Relaxed structures from a DFT study of the aqueous cleavage of the Si-N bond of Si(OH)3-NHSiH3 (a cluster model of silicon nitride) by water (helped by HF); 3 further explicit waters

They can include metastable forms and fragments. Learned potentials proposed many of the starting structures.

The reactants' complex (1 F, 16 H, 1 N, 7 O and 2 Si atoms, singlet), relaxed in B3LYP-D4 in a continuum of water:
27
pbc="F F F"
O 0.36 -0.482 -1.021
Si -0.676 0.725 -0.606
O -1.679 0.253 0.587
O 0.177 2.004 0.013
N -1.503 1.198 -2.019
Si -1.565 0.387 -3.553
O 1.41 -0.435 2.677
F -0.697 -1.517 2.232
O -0.179 -2.867 0.019
O 2.718 -0.539 0.434
O 0.877 2.099 2.659
H 0.129 -1.413 -0.733
H -1.344 -0.394 1.267
H 0.734 2.525 -0.584
H -0.983 -3.297 -0.31
H -0.28 0.471 -4.295
H -1.885 -1.053 -3.382
H -2.624 1.037 -4.363
H 1.965 -0.53 1.828
H 0.483 -0.934 2.504
H 1.964 -0.508 -0.202
H -0.423 -2.495 0.905
H -2.033 2.07 -1.969
H 3.171 -1.378 0.258
H 0.102 2.343 3.189
H 1.198 0.561 2.748
H 0.585 2.172 1.717

The products' complex (1 F, 16 H, 1 N, 7 O and 2 Si atoms, singlet), relaxed in B3LYP-D4 in a continuum of water:
27
pbc="F F F"
O -0.446 1.844 0.633
Si -1.578 0.879 1.339
O -0.941 0.278 2.712
O -2.082 -0.279 0.317
N 1.024 -1.09 -1.693
Si 0.881 -2.734 -0.93
O -0.89 2.379 -1.941
F -1.375 -0.16 -2.135
O 1.992 0.641 0.318
O 1.537 -0.791 2.621
O -2.926 1.723 1.762
H 2.734 1.256 0.218
H -0.047 -0.157 2.687
H -1.828 -0.242 -0.654
H 0.057 -0.691 -1.933
H 2.254 -3.204 -0.665
H 0.177 -3.585 -1.909
H 0.107 -2.533 0.307
H -0.628 2.151 -0.301
H 1.184 1.198 0.442
H 1.577 -1.097 -2.56
H 1.477 -0.407 -1.04
H -2.839 2.406 2.443
H 1.848 -0.359 1.791
H 1.546 -1.742 2.435
H -1.125 1.429 -2.136
H -1.691 2.89 -2.129

An intermediate (1 F, 16 H, 1 N, 7 O and 2 Si atoms, singlet), relaxed in B3LYP-D4 in a continuum of water:
27
pbc="F F F"
O -0.435 1.692 -1.092
Si -1.227 0.445 -0.346
O -0.616 -0.215 1.036
O -2.73 -0.046 -0.86
N -2.143 1.776 0.771
Si -1.178 2.447 2.146
O 3.254 -0.183 -0.58
F 1.505 0.404 -2.412
O 1.698 -1.681 1.026
O 0.119 -3.193 -0.568
O -0.403 -0.788 -1.483
H 0.332 1.437 -1.656
H 0.2 -0.769 1.013
H -2.727 -0.722 -1.552
H -3.001 1.344 1.139
H -1.745 3.781 2.452
H 0.228 2.576 1.729
H -1.352 1.544 3.298
H 3.98 -0.665 -1.005
H 2.129 -1.851 1.877
H -2.476 2.529 0.158
H 2.347 -1.162 0.476
H -0.246 -1.737 -1.18
H 0.798 -2.852 0.063
H 0.603 -3.751 -1.197
H 0.455 -0.417 -1.934
H 2.629 0.057 -1.321

An intermediate (1 F, 16 H, 1 N, 7 O and 2 Si atoms, singlet), relaxed in B3LYP-D4 in a continuum of water:
27
pbc="F F F"
O 0.382 1.674 -0.559
Si -0.058 1.35 1.008
O -1.377 2.129 1.669
O 0.718 0.093 1.813
N -1.358 -0.049 0.447
Si -1.941 -1.165 1.738
O -0.11 -1.878 -1.555
F 1.043 2.5 1.606
O -0.633 0.501 -2.791
O 2.103 -1.557 -0.035
O 2.944 0.825 -1.228
H -0.084 1.257 -1.327
H -1.157 2.949 2.134
H 1.447 0.38 2.383
H -2.152 0.424 0
H -1.019 -2.315 1.781
H -3.298 -1.615 1.347
H -1.999 -0.452 3.026
H 1.629 -1.113 0.701
H -0.37 -2.804 -1.666
H 0.74 -1.878 -1.04
H -1.591 0.593 -2.911
H -0.498 -0.433 -2.507
H 2.521 -0.802 -0.511
H -0.946 -0.642 -0.297
H 3 0.808 -2.195
H 2.063 1.222 -1.032
